Relaxed surfaces of Au6Se2Al (P21/m)

Miller indices refer to the conventional cell with roughly a = 4.0 Å, b = 4.0 Å, c = 23.7 Å, beta = 90.2°. A slab's termination, or an adsorbate's site, needn't be the most stable one. Unless it was free, the lattice is the bulk crystal's, which may come from another functional.

A (001) slab (2 Al, 12 Au and 4 Se atoms), relaxed in RPBE:
18
Lattice="3.973 0 0 0 3.9904 0 0 0 35.6411" pbc="T T F"
Se 1.239 0.998 6.75
Al 3.237 0.998 8.154
Se 2.811 2.993 9.582
Au 3.695 2.993 12.009
Au 1.68 0.998 12.229
Au 3.603 0.998 14.407
Au 1.6 2.993 14.376
Au 1.603 0.998 16.682
Au 3.582 2.993 16.672
Au 3.595 0.998 18.969
Au 1.601 2.993 18.959
Au 3.573 2.993 21.234
Au 1.604 0.998 21.265
Au 1.524 2.993 23.412
Au 3.481 0.998 23.632
Se 0.393 0.998 26.059
Al 3.939 2.993 27.487
Se 1.964 2.993 28.892

A (001) slab with CO added as an adsorbate (4 Al, 24 Au, 1 C, 1 O and 8 Se atoms), relaxed in RPBE with the first 30 atoms held:
38
Lattice="3.973 3.9904 0 -3.973 3.9904 0 0 0 35.6411" pbc="T T F"
Se -2.734 4.988 5.5
Se 1.239 4.988 5.5
Al -0.736 0.998 6.904
Al -0.736 4.988 6.904
Se -1.162 2.993 8.332
Se 2.811 2.993 8.332
Au -0.278 2.993 10.759
Au -0.278 6.983 10.759
Au -2.293 4.988 10.979
Au 1.68 4.988 10.979
Au -2.373 2.993 13.126
Au 1.6 2.993 13.126
Au -0.37 0.998 13.157
Au -0.37 4.988 13.157
Au -0.391 2.993 15.422
Au -2.37 4.988 15.432
Au 1.603 4.988 15.432
Au -0.391 6.983 15.422
Au -0.378 0.998 17.719
Au -2.372 2.993 17.709
Au 1.601 2.993 17.709
Au -0.378 4.988 17.719
Au -0.4 2.993 19.984
Au -2.369 4.988 20.015
Au 1.604 4.988 20.015
Au -0.4 6.983 19.984
Au -2.449 2.993 22.162
Au 1.524 2.993 22.162
Au -0.492 0.998 22.382
Au -0.492 4.988 22.382
Se 0.394 1.013 24.813
Se 0.392 5.003 24.817
Al -0.028 3.007 26.245
Al -0.027 7.001 26.245
Se -2.002 3.004 27.649
Se 1.971 3.008 27.647
C 0.989 1.813 31.788
O -1.951 5.845 32.269

A (001) slab (4 Al, 24 Au and 8 Se atoms), relaxed in RPBE with the first 30 atoms held:
36
Lattice="3.973 3.9904 0 -3.973 3.9904 0 0 0 35.6411" pbc="T T F"
Se -2.734 4.988 5.5
Se 1.239 4.988 5.5
Al -0.736 0.998 6.904
Al -0.736 4.988 6.904
Se -1.162 2.993 8.332
Se 2.811 2.993 8.332
Au -0.278 2.993 10.759
Au -0.278 6.983 10.759
Au -2.293 4.988 10.979
Au 1.68 4.988 10.979
Au -2.373 2.993 13.126
Au 1.6 2.993 13.126
Au -0.37 0.998 13.157
Au -0.37 4.988 13.157
Au -0.391 2.993 15.422
Au -2.37 4.988 15.432
Au 1.603 4.988 15.432
Au -0.391 6.983 15.422
Au -0.378 0.998 17.719
Au -2.372 2.993 17.709
Au 1.601 2.993 17.709
Au -0.378 4.988 17.719
Au -0.4 2.993 19.984
Au -2.369 4.988 20.015
Au 1.604 4.988 20.015
Au -0.4 6.983 19.984
Au -2.449 2.993 22.162
Au 1.524 2.993 22.162
Au -0.492 0.998 22.382
Au -0.492 4.988 22.382
Se 0.394 1.013 24.813
Se 0.392 5.003 24.817
Al -0.028 3.007 26.245
Al -0.027 7.001 26.245
Se -2.002 3.004 27.649
Se 1.971 3.008 27.647

A (001) slab with CO2H added as an adsorbate (4 Al, 24 Au, 1 C, 1 H, 2 O and 8 Se atoms), relaxed in RPBE with the first 30 atoms held:
40
Lattice="3.973 3.9904 0 -3.973 3.9904 0 0 0 35.6411" pbc="T T F"
Se -2.734 4.988 5.5
Se 1.239 4.988 5.5
Al -0.736 0.998 6.904
Al -0.736 4.988 6.904
Se -1.162 2.993 8.332
Se 2.811 2.993 8.332
Au -0.278 2.993 10.759
Au -0.278 6.983 10.759
Au -2.293 4.988 10.979
Au 1.68 4.988 10.979
Au -2.373 2.993 13.126
Au 1.6 2.993 13.126
Au -0.37 0.998 13.157
Au -0.37 4.988 13.157
Au -0.391 2.993 15.422
Au -2.37 4.988 15.432
Au 1.603 4.988 15.432
Au -0.391 6.983 15.422
Au -0.378 0.998 17.719
Au -2.372 2.993 17.709
Au 1.601 2.993 17.709
Au -0.378 4.988 17.719
Au -0.4 2.993 19.984
Au -2.369 4.988 20.015
Au 1.604 4.988 20.015
Au -0.4 6.983 19.984
Au -2.449 2.993 22.162
Au 1.524 2.993 22.162
Au -0.492 0.998 22.382
Au -0.492 4.988 22.382
Se -1.009 4.994 24.987
Se 2.963 4.958 24.99
Al -0.859 2.978 26.375
Al -0.535 6.965 26.354
Se 1.274 3.344 27.725
Se -2.699 3.03 27.88
C 1.137 2.185 29.343
O -1.587 5.873 29.769
O 0.103 1.922 29.905
H -1.69 5.328 30.578

A (001) slab with CO2H added as an adsorbate (4 Al, 24 Au, 1 C, 1 H, 2 O and 8 Se atoms), relaxed in RPBE with the first 30 atoms held:
40
Lattice="3.973 3.9904 0 -3.973 3.9904 0 0 0 35.6411" pbc="T T F"
Se -2.734 4.988 5.5
Se 1.239 4.988 5.5
Al -0.736 0.998 6.904
Al -0.736 4.988 6.904
Se -1.162 2.993 8.332
Se 2.811 2.993 8.332
Au -0.278 2.993 10.759
Au -0.278 6.983 10.759
Au -2.293 4.988 10.979
Au 1.68 4.988 10.979
Au -2.373 2.993 13.126
Au 1.6 2.993 13.126
Au -0.37 0.998 13.157
Au -0.37 4.988 13.157
Au -0.391 2.993 15.422
Au -2.37 4.988 15.432
Au 1.603 4.988 15.432
Au -0.391 6.983 15.422
Au -0.378 0.998 17.719
Au -2.372 2.993 17.709
Au 1.601 2.993 17.709
Au -0.378 4.988 17.719
Au -0.4 2.993 19.984
Au -2.369 4.988 20.015
Au 1.604 4.988 20.015
Au -0.4 6.983 19.984
Au -2.449 2.993 22.162
Au 1.524 2.993 22.162
Au -0.492 0.998 22.382
Au -0.492 4.988 22.382
Se -1.006 4.987 24.992
Se 2.95 4.979 24.983
Al -0.546 6.982 26.328
Al -0.83 2.976 26.397
Se 1.298 3.347 27.737
Se -2.718 3.079 27.873
C 1.173 2.196 29.431
H -0.876 6.366 29.541
O 0.111 1.845 29.858
O -1.626 5.99 30.047

A (001) slab (4 Al, 24 Au and 8 Se atoms), relaxed in RPBE with the first 30 atoms held:
36
Lattice="3.973 3.9904 0 -3.973 3.9904 0 0 0 35.6411" pbc="T T F"
Se -2.734 4.988 5.5
Se 1.239 4.988 5.5
Al -0.736 0.998 6.904
Al -0.736 4.988 6.904
Se -1.162 2.993 8.332
Se 2.811 2.993 8.332
Au -0.278 2.993 10.759
Au -0.278 6.983 10.759
Au -2.293 4.988 10.979
Au 1.68 4.988 10.979
Au -2.373 2.993 13.126
Au 1.6 2.993 13.126
Au -0.37 0.998 13.157
Au -0.37 4.988 13.157
Au -0.391 2.993 15.422
Au -2.37 4.988 15.432
Au 1.603 4.988 15.432
Au -0.391 6.983 15.422
Au -0.378 0.998 17.719
Au -2.372 2.993 17.709
Au 1.601 2.993 17.709
Au -0.378 4.988 17.719
Au -0.4 2.993 19.984
Au -2.369 4.988 20.015
Au 1.604 4.988 20.015
Au -0.4 6.983 19.984
Au -2.449 2.993 22.162
Au 1.524 2.993 22.162
Au -0.492 0.998 22.382
Au -0.492 4.988 22.382
Se -1.297 5.004 24.843
Se 2.67 5.002 24.841
Al -0.879 3.008 26.267
Al -0.882 6.999 26.269
Se -2.879 3.006 27.67
Se 1.093 3.004 27.676
